Relaxed structures from a DFT study of interstitial C at the 1/2⟨111⟩ 71° mixed dislocation in Mo (Im-3m)

They can include metastable forms and reference structures, such as a clean host or a free molecule. Learned potentials proposed many of the starting structures, and made any amorphous part.

The defect in the dipole's cell (CMo609), relaxed in PBEsol with the first 414 atoms held:
610
Lattice="37.2058 0 -0.4518 1.2365 31.0146 0.4354 0 0 8.1315" pbc="T T T"
Mo 36.503 13.11 -0.17
Mo 32.927 1.933 -0.083
Mo 28.993 4.07 -0.117
Mo 36.82 4.25 -0.085
Mo 21.181 4.267 -0.144
Mo 25.13 6.333 -0.12
Mo 32.86 6.316 -0.112
Mo 17.371 6.608 -0.111
Mo 28.992 8.49 -0.117
Mo 36.648 8.634 -0.127
Mo 21.357 8.67 -0.1
Mo 32.789 10.741 -0.128
Mo 25.204 10.775 -0.101
Mo 21.506 13.174 -0.055
Mo 13.905 9.036 0.001
Mo 17.725 11.089 -0.047
Mo 14.124 13.567 0.037
Mo 17.855 15.637 0.018
Mo 10.41 11.468 0.111
Mo 10.399 15.875 0.106
Mo 6.924 9.01 0.228
Mo 6.688 13.537 0.182
Mo 2.95 15.581 0.2
Mo 3.434 6.584 0.337
Mo 3.089 11.046 0.273
Mo 3.693 2.279 0.429
Mo 7.634 4.643 0.438
Mo 38.205 30.953 0.424
Mo 7.77 0.3 0.521
Mo 15.705 0.194 0.643
Mo 11.747 2.535 0.604
Mo 19.779 2.158 0.719
Mo 15.888 4.507 0.737
Mo 11.963 6.821 0.708
Mo 35.222 15.301 0.719
Mo 35.569 2.031 0.842
Mo 31.592 4.093 0.797
Mo 23.794 4.17 0.767
Mo 27.705 6.286 0.785
Mo 35.445 6.386 0.794
Mo 19.969 6.503 0.786
Mo 31.546 8.502 0.784
Mo 23.896 8.584 0.795
Mo 16.336 8.886 0.841
Mo 27.727 10.72 0.792
Mo 35.31 10.815 0.764
Mo 20.198 10.967 0.831
Mo 31.505 12.939 0.774
Mo 16.582 13.432 0.902
Mo 5.072 28.987 0.946
Mo 9.275 9.206 1.041
Mo 12.848 11.391 0.952
Mo 9.16 13.642 1.036
Mo 12.898 15.846 0.98
Mo 16.654 17.957 0.961
Mo 9.136 18.08 1.014
Mo 5.331 20.204 1.024
Mo 12.914 20.298 0.997
Mo 1.457 22.284 1.022
Mo 16.745 22.435 0.993
Mo 9.094 22.517 1.004
Mo 5.196 24.632 0.994
Mo 12.935 24.733 1.003
Mo 1.182 26.657 0.961
Mo 16.847 26.849 1.021
Mo 9.049 26.926 0.991
Mo 12.955 29.146 1.013
Mo 5.542 11.198 1.137
Mo 5.418 15.718 1.07
Mo 1.664 17.777 1.082
Mo 6.079 6.699 1.244
Mo 1.978 8.735 1.219
Mo 1.771 13.242 1.159
Mo 2.253 4.361 1.279
Mo 2.436 0.066 1.365
Mo 6.379 2.417 1.367
Mo 10.411 0.344 1.469
Mo 10.405 4.759 1.465
Mo 18.37 0.067 1.57
Mo 14.434 2.425 1.569
Mo 37.691 15.438 1.589
Mo 26.396 4.1 1.68
Mo 34.199 4.157 1.712
Mo 18.549 4.379 1.656
Mo 30.28 6.28 1.691
Mo 22.553 6.41 1.687
Mo 14.726 6.717 1.691
Mo 26.442 8.519 1.693
Mo 34.1 8.553 1.686
Mo 18.83 8.77 1.719
Mo 30.258 10.707 1.687
Mo 22.694 10.862 1.719
Mo 34.012 13.005 1.66
Mo 15.277 11.234 1.798
Mo 19.039 13.299 1.776
Mo 11.562 9.219 1.891
Mo 11.65 13.653 1.893
Mo 7.902 15.827 1.942
Mo 15.384 15.757 1.855
Mo 11.649 18.09 1.903
Mo 15.437 20.244 1.889
Mo 7.852 20.278 1.916
Mo 3.993 22.384 1.915
Mo 11.648 22.529 1.905
Mo 7.78 24.703 1.9
Mo 15.511 24.686 1.909
Mo 3.821 26.769 1.873
Mo 11.648 26.949 1.905
Mo 7.714 29.086 1.871
Mo 15.577 29.082 1.937
Mo 7.973 11.368 1.982
Mo 4.231 13.387 2.03
Mo 4.138 17.908 1.959
Mo 0.83 6.478 2.149
Mo 4.482 8.855 2.097
Mo 0.609 10.919 2.105
Mo 1.02 2.149 2.216
Mo 4.919 4.491 2.198
Mo 8.834 6.815 2.218
Mo 35.532 30.827 2.206
Mo 5.109 0.192 2.293
Mo 9.07 2.532 2.331
Mo 13.05 0.301 2.416
Mo 17.114 2.289 2.507
Mo 13.177 4.653 2.495
Mo 36.503 13.11 2.54
Mo 32.927 1.933 2.628
Mo 28.993 4.07 2.593
Mo 36.82 4.25 2.625
Mo 21.181 4.267 2.567
Mo 25.13 6.333 2.59
Mo 32.86 6.316 2.599
Mo 17.371 6.608 2.6
Mo 28.992 8.49 2.594
Mo 36.648 8.634 2.584
Mo 21.357 8.67 2.61
Mo 32.789 10.741 2.583
Mo 25.204 10.775 2.61
Mo 13.905 9.036 2.712
Mo 17.725 11.089 2.663
Mo 21.506 13.174 2.656
Mo 14.124 13.567 2.748
Mo 17.855 15.637 2.729
Mo 2.414 28.87 2.735
Mo 10.41 11.467 2.822
Mo 10.399 15.875 2.816
Mo 6.629 18.014 2.839
Mo 14.158 18.044 2.789
Mo 2.826 20.1 2.846
Mo 10.383 20.311 2.812
Mo 6.541 22.465 2.813
Mo 14.199 22.5 2.805
Mo 2.604 24.541 2.802
Mo 10.36 24.739 2.807
Mo 6.441 26.862 2.786
Mo 14.244 26.919 2.819
Mo 10.339 29.147 2.796
Mo 6.924 9.01 2.939
Mo 6.688 13.537 2.893
Mo 2.95 15.581 2.911
Mo 18.212 28.98 2.86
Mo 3.434 6.584 3.047
Mo 3.089 11.046 2.983
Mo 3.693 2.279 3.139
Mo 7.634 4.643 3.148
Mo 38.205 30.953 3.135
Mo 7.77 0.3 3.232
Mo 11.747 2.535 3.315
Mo 15.705 0.194 3.353
Mo 19.779 2.158 3.43
Mo 15.888 4.507 3.448
Mo 11.963 6.821 3.419
Mo 35.222 15.301 3.429
Mo 31.592 4.093 3.508
Mo 23.794 4.17 3.477
Mo 27.705 6.286 3.495
Mo 35.445 6.386 3.505
Mo 19.969 6.503 3.497
Mo 31.546 8.502 3.495
Mo 23.896 8.584 3.505
Mo 27.727 10.72 3.502
Mo 35.31 10.815 3.475
Mo 20.198 10.967 3.542
Mo 31.505 12.939 3.485
Mo 35.569 2.031 3.553
Mo 16.336 8.886 3.552
Mo 16.582 13.432 3.612
Mo 12.848 11.391 3.662
Mo 9.16 13.642 3.746
Mo 12.898 15.846 3.691
Mo 16.654 17.957 3.672
Mo 9.136 18.08 3.725
Mo 5.331 20.204 3.735
Mo 12.914 20.298 3.707
Mo 1.457 22.284 3.732
Mo 16.745 22.435 3.704
Mo 9.094 22.517 3.714
Mo 5.196 24.632 3.704
Mo 12.935 24.733 3.714
Mo 1.182 26.657 3.671
Mo 16.847 26.849 3.732
Mo 9.049 26.926 3.701
Mo 5.072 28.987 3.657
Mo 12.955 29.146 3.724
Mo 9.274 9.205 3.752
Mo 5.542 11.198 3.848
Mo 5.418 15.718 3.78
Mo 1.664 17.777 3.792
Mo 1.978 8.735 3.929
Mo 1.771 13.242 3.869
Mo 2.253 4.361 3.99
Mo 6.079 6.699 3.954
Mo 2.436 0.066 4.075
Mo 6.379 2.417 4.078
Mo 10.411 0.344 4.179
Mo 10.405 4.759 4.176
Mo 18.37 0.067 4.28
Mo 14.434 2.425 4.279
Mo 37.691 15.438 4.299
Mo 26.396 4.1 4.39
Mo 34.199 4.157 4.423
Mo 18.549 4.379 4.367
Mo 30.28 6.28 4.402
Mo 22.553 6.41 4.398
Mo 14.726 6.717 4.402
Mo 26.442 8.519 4.404
Mo 34.1 8.553 4.396
Mo 18.83 8.77 4.429
Mo 30.258 10.707 4.397
Mo 22.694 10.862 4.429
Mo 34.012 13.005 4.37
Mo 15.277 11.234 4.509
Mo 19.039 13.299 4.487
Mo 11.562 9.219 4.602
Mo 11.65 13.653 4.603
Mo 15.384 15.757 4.565
Mo 11.649 18.09 4.613
Mo 15.437 20.244 4.6
Mo 7.852 20.278 4.627
Mo 3.993 22.384 4.626
Mo 11.648 22.529 4.616
Mo 7.78 24.703 4.61
Mo 15.511 24.686 4.619
Mo 3.821 26.769 4.584
Mo 11.648 26.949 4.616
Mo 7.714 29.086 4.581
Mo 15.577 29.082 4.647
Mo 7.973 11.368 4.693
Mo 4.231 13.387 4.741
Mo 7.902 15.827 4.653
Mo 4.138 17.908 4.669
Mo 4.482 8.855 4.808
Mo 0.609 10.919 4.816
Mo 1.02 2.149 4.926
Mo 4.919 4.491 4.909
Mo 0.83 6.478 4.86
Mo 8.834 6.815 4.928
Mo 35.532 30.827 4.917
Mo 5.109 0.192 5.004
Mo 9.07 2.532 5.041
Mo 13.05 0.301 5.126
Mo 17.114 2.289 5.218
Mo 13.177 4.653 5.205
Mo 32.927 1.933 5.338
Mo 28.993 4.07 5.304
Mo 36.82 4.25 5.336
Mo 21.181 4.267 5.277
Mo 25.13 6.333 5.301
Mo 32.86 6.316 5.309
Mo 17.371 6.608 5.31
Mo 28.992 8.49 5.304
Mo 36.648 8.634 5.294
Mo 21.357 8.67 5.321
Mo 32.788 10.741 5.293
Mo 25.204 10.775 5.32
Mo 36.503 13.11 5.251
Mo 13.905 9.036 5.422
Mo 17.725 11.089 5.374
Mo 21.506 13.174 5.366
Mo 17.855 15.637 5.439
Mo 2.414 28.87 5.445
Mo 10.41 11.467 5.532
Mo 14.124 13.567 5.459
Mo 10.399 15.875 5.527
Mo 14.158 18.044 5.5
Mo 10.383 20.311 5.522
Mo 6.541 22.465 5.524
Mo 14.199 22.5 5.516
Mo 2.604 24.541 5.512
Mo 10.36 24.739 5.518
Mo 6.441 26.862 5.497
Mo 14.244 26.919 5.529
Mo 10.339 29.147 5.507
Mo 6.924 9.01 5.649
Mo 6.688 13.537 5.603
Mo 2.95 15.581 5.621
Mo 6.629 18.014 5.55
Mo 2.826 20.1 5.556
Mo 18.212 28.98 5.57
Mo 3.089 11.046 5.694
Mo 3.693 2.279 5.85
Mo 3.434 6.584 5.758
Mo 38.205 30.953 5.845
Mo 7.77 0.3 5.942
Mo 7.634 4.642 5.859
Mo 11.747 2.535 6.025
Mo 15.705 0.194 6.064
Mo 19.779 2.158 6.14
Mo 11.963 6.821 6.129
Mo 35.222 15.301 6.14
Mo 31.592 4.093 6.218
Mo 23.794 4.17 6.188
Mo 15.888 4.507 6.158
Mo 27.705 6.286 6.206
Mo 35.445 6.386 6.215
Mo 19.969 6.503 6.207
Mo 31.546 8.502 6.205
Mo 23.896 8.584 6.216
Mo 27.727 10.72 6.213
Mo 35.31 10.815 6.185
Mo 31.505 12.939 6.195
Mo 35.569 2.031 6.263
Mo 16.336 8.886 6.262
Mo 20.198 10.967 6.252
Mo 16.582 13.432 6.323
Mo 12.848 11.39 6.373
Mo 12.898 15.846 6.401
Mo 16.654 17.957 6.382
Mo 9.136 18.08 6.435
Mo 5.331 20.204 6.445
Mo 12.914 20.298 6.418
Mo 1.457 22.284 6.443
Mo 16.745 22.435 6.415
Mo 9.094 22.517 6.425
Mo 5.196 24.632 6.415
Mo 12.935 24.733 6.424
Mo 1.182 26.657 6.382
Mo 16.847 26.849 6.442
Mo 9.049 26.926 6.412
Mo 5.072 28.987 6.367
Mo 12.955 29.146 6.434
Mo 9.274 9.206 6.463
Mo 9.16 13.642 6.457
Mo 5.418 15.718 6.491
Mo 1.664 17.777 6.503
Mo 1.978 8.735 6.64
Mo 5.542 11.198 6.558
Mo 1.771 13.242 6.58
Mo 2.253 4.361 6.7
Mo 6.079 6.699 6.665
Mo 2.436 0.066 6.786
Mo 6.379 2.417 6.789
Mo 10.411 0.344 6.89
Mo 10.405 4.758 6.887
Mo 18.37 0.067 6.991
Mo 14.434 2.425 6.99
Mo 37.691 15.438 7.009
Mo 26.396 4.1 7.101
Mo 34.199 4.157 7.134
Mo 18.549 4.379 7.078
Mo 30.28 6.28 7.113
Mo 22.553 6.41 7.109
Mo 14.726 6.717 7.113
Mo 26.442 8.519 7.115
Mo 34.1 8.553 7.107
Mo 18.83 8.77 7.14
Mo 30.258 10.707 7.108
Mo 22.694 10.862 7.14
Mo 34.012 13.005 7.081
Mo 15.277 11.234 7.22
Mo 19.039 13.299 7.198
Mo 11.562 9.219 7.313
Mo 11.65 13.653 7.314
Mo 15.384 15.757 7.276
Mo 11.649 18.09 7.324
Mo 15.437 20.244 7.311
Mo 7.852 20.278 7.338
Mo 3.993 22.384 7.337
Mo 11.648 22.529 7.327
Mo 7.78 24.703 7.321
Mo 15.511 24.686 7.33
Mo 3.821 26.769 7.295
Mo 11.648 26.949 7.327
Mo 7.714 29.086 7.292
Mo 7.973 11.368 7.404
Mo 7.902 15.827 7.364
Mo 4.138 17.908 7.38
Mo 15.577 29.082 7.358
Mo 4.482 8.855 7.519
Mo 0.609 10.919 7.527
Mo 4.231 13.387 7.452
Mo 1.02 2.149 7.637
Mo 4.919 4.491 7.62
Mo 0.83 6.478 7.571
Mo 8.834 6.815 7.639
Mo 35.532 30.827 7.627
Mo 5.109 0.192 7.715
Mo 13.05 0.301 7.837
Mo 9.07 2.532 7.752
Mo 17.114 2.289 7.929
Mo 13.177 4.653 7.916
Mo 14.158 18.044 8.211
Mo 10.383 20.311 8.233
Mo 6.541 22.465 8.235
Mo 14.199 22.5 8.227
Mo 2.604 24.541 8.223
Mo 10.36 24.739 8.229
Mo 6.441 26.862 8.208
Mo 14.244 26.919 8.24
Mo 2.414 28.87 8.156
Mo 10.339 29.147 8.218
Mo 6.629 18.014 8.261
Mo 2.826 20.1 8.267
Mo 18.212 28.98 8.281
Mo 32.74 15.194 -0.156
Mo 25.063 1.936 -0.143
Mo 28.992 12.925 -0.116
Mo 25.253 15.249 -0.078
Mo 21.597 17.713 0.003
Mo 21.798 22.247 0.061
Mo 25.911 24.301 0.096
Mo 22.094 26.64 0.135
C 27.684 23.247 0.177
Mo 26.215 28.588 0.241
Mo 22.272 30.951 0.221
Mo 30.294 26.304 0.344
Mo 30.233 30.681 0.335
Mo 34.273 28.612 0.432
Mo 35.093 19.827 0.648
Mo 34.578 24.324 0.553
Mo 31.485 17.371 0.746
Mo 31.332 21.848 0.747
Mo 27.684 1.874 0.781
Mo 23.986 13.057 0.823
Mo 27.742 15.161 0.799
Mo 27.777 19.59 0.815
Mo 20.317 15.507 0.89
Mo 24.051 17.572 0.872
Mo 20.437 20.049 0.95
Mo 24.295 22.12 0.918
Mo 20.671 24.518 0.998
Mo 24.759 26.526 1.075
Mo 20.862 28.861 1.072
Mo 28.911 28.491 1.223
Mo 24.939 30.821 1.156
Mo 29.15 24.194 1.301
Mo 32.876 30.728 1.277
Mo 33.032 26.395 1.371
Mo 36.953 28.743 1.362
Mo 37.548 19.974 1.514
Mo 37.213 24.433 1.452
Mo 22.429 2.037 1.642
Mo 33.953 17.487 1.603
Mo 33.701 22.018 1.551
Mo 30.301 1.877 1.708
Mo 26.482 12.969 1.705
Mo 30.242 15.14 1.678
Mo 26.511 17.43 1.734
Mo 30.227 19.543 1.659
Mo 26.749 22.019 1.725
Mo 22.782 15.375 1.761
Mo 19.132 17.842 1.839
Mo 22.904 19.921 1.822
Mo 19.281 22.349 1.885
Mo 23.269 24.411 1.896
Mo 19.46 26.754 1.931
Mo 23.527 28.732 2.002
Mo 27.493 26.355 2.053
Mo 27.592 30.715 2.097
Mo 31.588 28.505 2.193
Mo 31.874 24.219 2.323
Mo 35.733 26.532 2.309
Mo 36.155 22.165 2.4
Mo 36.409 17.634 2.468
Mo 32.659 19.666 2.505
Mo 25.064 1.936 2.567
Mo 28.992 12.925 2.594
Mo 32.74 15.192 2.554
Mo 25.254 15.251 2.633
Mo 28.992 17.354 2.592
Mo 29.058 21.75 2.632
Mo 21.596 17.714 2.712
Mo 25.353 19.776 2.676
Mo 17.945 20.157 2.778
Mo 21.806 22.249 2.766
Mo 25.905 24.327 2.85
Mo 18.088 24.61 2.81
Mo 22.093 26.642 2.845
Mo 22.273 30.951 2.932
Mo 26.216 28.588 2.952
Mo 30.235 30.683 3.047
Mo 30.295 26.307 3.111
Mo 34.271 28.61 3.143
Mo 34.582 24.322 3.266
Mo 35.093 19.827 3.357
Mo 27.684 1.875 3.492
Mo 23.985 13.057 3.533
Mo 27.741 15.159 3.509
Mo 31.484 17.377 3.454
Mo 27.78 19.609 3.522
Mo 31.344 21.835 3.457
Mo 20.318 15.506 3.601
Mo 24.049 17.569 3.577
Mo 24.296 22.119 3.627
Mo 20.435 20.049 3.659
Mo 20.67 24.518 3.708
Mo 24.758 26.511 3.778
Mo 20.861 28.86 3.783
Mo 28.718 24.21 3.894
Mo 28.907 28.486 3.923
Mo 24.94 30.823 3.868
Mo 32.876 30.728 3.987
Mo 33.029 26.391 4.089
Mo 36.953 28.744 4.073
Mo 37.55 19.974 4.225
Mo 37.21 24.434 4.162
Mo 33.952 17.488 4.312
Mo 33.704 22.018 4.262
Mo 30.302 1.877 4.419
Mo 22.429 2.036 4.353
Mo 26.482 12.969 4.416
Mo 30.242 15.141 4.387
Mo 26.511 17.432 4.438
Mo 30.228 19.543 4.371
Mo 26.708 21.958 4.444
Mo 22.782 15.375 4.473
Mo 19.132 17.843 4.549
Mo 22.902 19.919 4.525
Mo 19.28 22.348 4.594
Mo 23.266 24.413 4.604
Mo 19.459 26.753 4.642
Mo 23.532 28.728 4.712
Mo 27.484 26.363 4.762
Mo 27.593 30.716 4.807
Mo 31.589 28.51 4.908
Mo 31.831 24.206 5.041
Mo 35.734 26.535 5.018
Mo 36.154 22.164 5.111
Mo 36.408 17.634 5.178
Mo 32.663 19.662 5.215
Mo 25.065 1.935 5.278
Mo 28.992 12.924 5.304
Mo 32.741 15.193 5.264
Mo 25.253 15.251 5.343
Mo 28.991 17.348 5.296
Mo 29.046 21.784 5.308
Mo 21.596 17.714 5.423
Mo 25.339 19.74 5.373
Mo 17.945 20.156 5.488
Mo 21.794 22.247 5.476
Mo 25.902 24.285 5.518
Mo 18.087 24.61 5.522
Mo 22.094 26.639 5.555
Mo 22.273 30.95 5.643
Mo 26.216 28.581 5.666
Mo 30.262 26.267 5.782
Mo 30.234 30.682 5.755
Mo 34.272 28.611 5.852
Mo 34.577 24.323 5.969
Mo 35.094 19.826 6.068
Mo 27.685 1.875 6.202
Mo 23.985 13.056 6.244
Mo 27.741 15.161 6.22
Mo 31.482 17.371 6.163
Mo 27.79 19.578 6.221
Mo 31.341 21.817 6.17
Mo 20.317 15.506 6.311
Mo 24.051 17.571 6.291
Mo 24.255 22.116 6.329
Mo 20.435 20.048 6.371
Mo 20.668 24.515 6.419
Mo 24.76 26.505 6.487
Mo 20.862 28.86 6.493
Mo 28.636 24.187 6.612
Mo 28.903 28.493 6.631
Mo 24.939 30.82 6.576
Mo 32.877 30.729 6.699
Mo 33.035 26.396 6.791
Mo 36.954 28.744 6.783
Mo 37.549 19.974 6.935
Mo 37.211 24.433 6.874
Mo 33.951 17.487 7.022
Mo 33.701 22.019 6.978
Mo 30.302 1.877 7.129
Mo 22.429 2.037 7.063
Mo 26.482 12.97 7.126
Mo 30.243 15.138 7.097
Mo 30.24 19.521 7.08
Mo 26.645 21.856 7.087
Mo 22.781 15.373 7.183
Mo 26.51 17.43 7.153
Mo 22.901 19.918 7.239
Mo 19.132 17.843 7.26
Mo 19.28 22.349 7.306
Mo 23.261 24.416 7.322
Mo 19.46 26.753 7.353
Mo 23.529 28.729 7.423
Mo 27.506 26.385 7.494
Mo 27.593 30.716 7.519
Mo 31.588 28.504 7.607
Mo 31.862 24.216 7.731
Mo 35.731 26.532 7.728
Mo 36.154 22.164 7.821
Mo 36.409 17.634 7.889
Mo 32.664 19.657 7.931
Mo 28.992 17.347 8.014
Mo 29.041 21.707 8.001
Mo 25.345 19.755 8.102
Mo 17.945 20.157 8.199
Mo 18.088 24.61 8.232
